Relaxed surfaces of Ba25Ra7O32 (Pm-3m)

Miller indices refer to the conventional cell with roughly a = 11.0 Å. A slab's termination, or an adsorbate's site, needn't be the most stable one. Unless it was free, the lattice is the bulk crystal's, which may come from another functional.

A (100) slab (25 Ba, 32 O and 7 Ra atoms), relaxed in LDA with the first 32 atoms held:
64
Lattice="10.9525 0 0 0 10.9525 0 0 0 24.1341" pbc="T T F"
Ba 0 0 10.698
O 2.692 0 10.698
Ra 5.476 0 10.698
O 8.261 0 10.698
O 0 2.692 10.698
Ba 2.728 2.728 10.698
O 5.476 2.73 10.698
Ba 8.224 2.728 10.698
Ra 0 5.476 10.698
O 2.73 5.476 10.698
Ra 5.476 5.476 10.698
O 8.223 5.476 10.698
Ba 2.728 8.224 10.698
O 5.476 8.223 10.698
Ba 8.224 8.224 10.698
O 0 8.261 10.698
O 0 0 13.39
Ba 2.728 0 13.426
O 5.476 0 13.428
Ba 8.224 0 13.426
Ba 0 2.728 13.426
O 2.738 2.738 13.436
Ba 5.476 2.738 13.435
O 8.215 2.738 13.436
O 0 5.476 13.428
Ba 2.738 5.476 13.435
O 5.476 5.476 13.434
Ba 8.215 5.476 13.435
Ba 0 8.224 13.426
O 2.738 8.215 13.436
Ba 5.476 8.215 13.435
O 8.215 8.215 13.436
Ba 2.725 0 8.032
Ba 8.228 0 8.032
Ba 0 2.725 8.032
Ba 5.476 2.737 8.013
Ba 2.737 5.476 8.013
Ba 8.216 5.476 8.013
Ba 0 8.228 8.032
Ba 5.476 8.216 8.013
O 0 0 8.121
O 5.476 0 8.065
O 0 5.476 8.065
O 5.476 5.476 8.054
O 2.738 2.738 8.169
O 8.215 2.738 8.169
O 2.738 8.215 8.169
O 8.215 8.215 8.169
O 2.731 0 15.961
O 8.222 0 15.961
O 0 2.731 15.961
Ba 2.737 2.737 16.046
O 5.476 2.737 15.966
Ba 8.215 2.737 16.046
O 2.737 5.476 15.966
O 8.215 5.476 15.966
O 0 8.222 15.961
Ba 2.737 8.215 16.046
O 5.476 8.215 15.966
Ba 8.215 8.215 16.046
Ra 0 0 16.213
Ra 5.476 0 16.202
Ra 0 5.476 16.202
Ra 5.476 5.476 16.212

A (310) slab (75 Ba, 96 O and 21 Ra atoms), relaxed in LDA with the first 64 atoms held:
192
Lattice="10.9525 0 0 0 34.6347 0 0 0 25.4947" pbc="T T F"
Ba 0 0.012 11.436
O 2.738 0 11.43
Ba 5.476 0.001 11.43
O 8.215 0 11.43
Ra 0 8.659 11.43
O 2.73 8.659 11.43
Ra 5.476 8.659 11.43
O 8.223 8.659 11.43
Ba 0 17.305 11.423
O 2.738 17.317 11.429
Ba 5.476 17.317 11.429
O 8.215 17.317 11.429
Ra 0 25.976 11.43
O 2.73 25.976 11.43
Ra 5.476 25.976 11.43
O 8.223 25.976 11.43
O 0 6.017 12.31
Ba 2.728 6.052 12.299
O 5.476 6.053 12.298
Ba 8.224 6.052 12.299
O 0 14.705 12.251
Ba 2.728 14.717 12.286
O 5.476 14.717 12.287
Ba 8.224 14.717 12.286
O 0 23.386 12.293
Ba 2.738 23.379 12.295
O 5.476 23.38 12.295
Ba 8.215 23.379 12.295
O 0 32.04 12.304
Ba 2.738 32.037 12.296
O 5.476 32.038 12.297
Ba 8.215 32.037 12.296
Ba 0 12.128 13.149
Ba 0 3.463 13.161
O 2.692 3.463 13.161
Ra 5.476 3.463 13.161
O 8.261 3.463 13.161
O 2.738 12.122 13.161
Ba 5.476 12.123 13.161
O 8.215 12.122 13.161
Ra 0 20.781 13.161
O 2.736 20.781 13.161
Ra 5.476 20.781 13.161
O 8.216 20.781 13.161
Ba 0 29.433 13.174
O 2.738 29.439 13.162
Ba 5.476 29.439 13.162
O 8.215 29.439 13.162
O 0 0.91 14.013
Ba 2.728 0.875 14.024
O 5.476 0.874 14.025
Ba 8.224 0.875 14.024
O 0 9.522 14.019
Ba 2.738 9.524 14.027
O 5.476 9.524 14.026
Ba 8.215 9.524 14.027
O 0 18.175 14.03
Ba 2.738 18.183 14.027
O 5.476 18.182 14.028
Ba 8.215 18.183 14.027
Ba 2.728 26.845 14.036
O 5.476 26.845 14.035
Ba 8.224 26.845 14.036
O 0 26.857 14.071
Ra 0 1.524 7.883
Ra 5.476 1.518 7.872
Ba 0 10.076 7.939
Ba 5.476 10.052 7.937
Ra 0 18.792 7.863
Ra 5.476 18.804 7.863
Ba 0 27.369 7.937
Ba 5.476 27.367 7.933
O 2.733 1.4 8.248
O 8.22 1.4 8.248
O 2.734 10.007 8.226
O 8.219 10.007 8.226
O 2.73 18.693 8.237
O 8.222 18.693 8.237
O 2.737 27.318 8.226
O 8.216 27.318 8.226
Ba 2.731 7.663 8.849
Ba 8.222 7.663 8.849
O 0 7.771 8.897
O 5.476 7.759 8.889
Ba 2.729 16.367 8.912
Ba 8.224 16.367 8.912
Ba 2.738 24.976 8.851
Ba 8.215 24.976 8.851
O 0 25.071 8.899
O 5.476 25.069 8.892
Ba 2.737 33.715 8.922
Ba 8.216 33.715 8.922
O 0 16.477 8.999
O 5.476 16.515 8.99
O 0 33.864 8.988
O 5.476 33.858 8.985
Ra 5.476 13.877 9.71
Ra 0 31.203 9.709
Ra 5.476 31.201 9.702
Ba 0 5.228 9.813
Ba 5.476 5.242 9.798
Ba 0 13.889 9.774
Ba 0 22.546 9.797
Ba 5.476 22.547 9.8
O 2.739 5.26 10.006
O 8.214 5.26 10.006
O 2.696 13.92 10.013
O 8.257 13.92 10.013
O 2.736 22.572 10.009
O 8.216 22.572 10.009
O 2.738 31.239 10.019
O 8.215 31.239 10.019
O 5.476 2.617 10.146
O 5.476 11.217 10.089
O 0 11.269 10.084
O 0 19.918 10.124
O 5.476 19.922 10.127
O 0 28.528 10.089
O 5.476 28.526 10.084
O 0 2.619 10.18
Ba 2.738 2.621 10.42
Ba 8.214 2.621 10.42
Ba 2.729 11.248 10.377
Ba 8.224 11.248 10.377
Ba 2.737 19.923 10.401
Ba 8.216 19.923 10.401
Ba 2.739 28.557 10.383
Ba 8.214 28.557 10.383
Ba 0 6.92 15.042
Ba 5.476 6.922 15.059
Ra 0 15.592 15.084
Ra 5.476 15.589 15.077
Ba 0 24.24 15.067
Ba 5.476 24.254 15.079
Ra 0 32.906 15.077
Ra 5.476 32.912 15.08
O 2.735 6.936 15.273
O 8.217 6.936 15.273
O 2.729 24.26 15.295
O 8.223 24.26 15.295
O 0 12.884 15.439
O 5.476 12.884 15.446
O 2.736 15.581 15.413
O 8.216 15.581 15.413
O 5.476 30.202 15.447
O 2.732 32.903 15.41
O 8.22 32.903 15.41
O 0 4.285 15.469
O 5.476 4.3 15.523
O 0 21.621 15.537
O 5.476 21.62 15.536
O 0 30.181 15.466
Ba 2.738 12.927 15.634
Ba 8.215 12.927 15.634
Ba 2.73 30.247 15.648
Ba 8.223 30.247 15.648
Ba 2.718 4.297 15.652
Ba 8.234 4.297 15.652
Ba 2.743 21.621 15.674
Ba 8.21 21.621 15.674
O 2.739 1.74 16.436
O 8.214 1.74 16.436
O 2.738 19.053 16.439
O 8.215 19.053 16.439
O 2.737 10.334 16.469
O 8.215 10.334 16.469
O 2.706 27.671 16.469
O 8.247 27.671 16.469
Ba 0 1.877 16.582
Ba 5.476 1.879 16.604
Ba 0 19.186 16.603
Ba 5.476 19.186 16.602
Ba 0 27.798 16.596
Ra 0 10.518 16.715
Ra 5.476 10.521 16.723
Ra 5.476 27.848 16.72
O 0 8.064 17.239
O 5.476 8.071 17.247
O 0 25.44 17.24
O 0 16.882 17.324
O 5.476 16.884 17.324
O 5.476 25.408 17.255
O 0 34.21 17.309
O 5.476 34.208 17.324
Ba 2.736 8.023 17.46
Ba 8.217 8.023 17.46
Ba 2.741 16.797 17.54
Ba 8.211 16.797 17.54
Ba 2.713 25.377 17.476
Ba 8.24 25.377 17.476
Ba 2.738 34.122 17.537
Ba 8.214 34.122 17.537
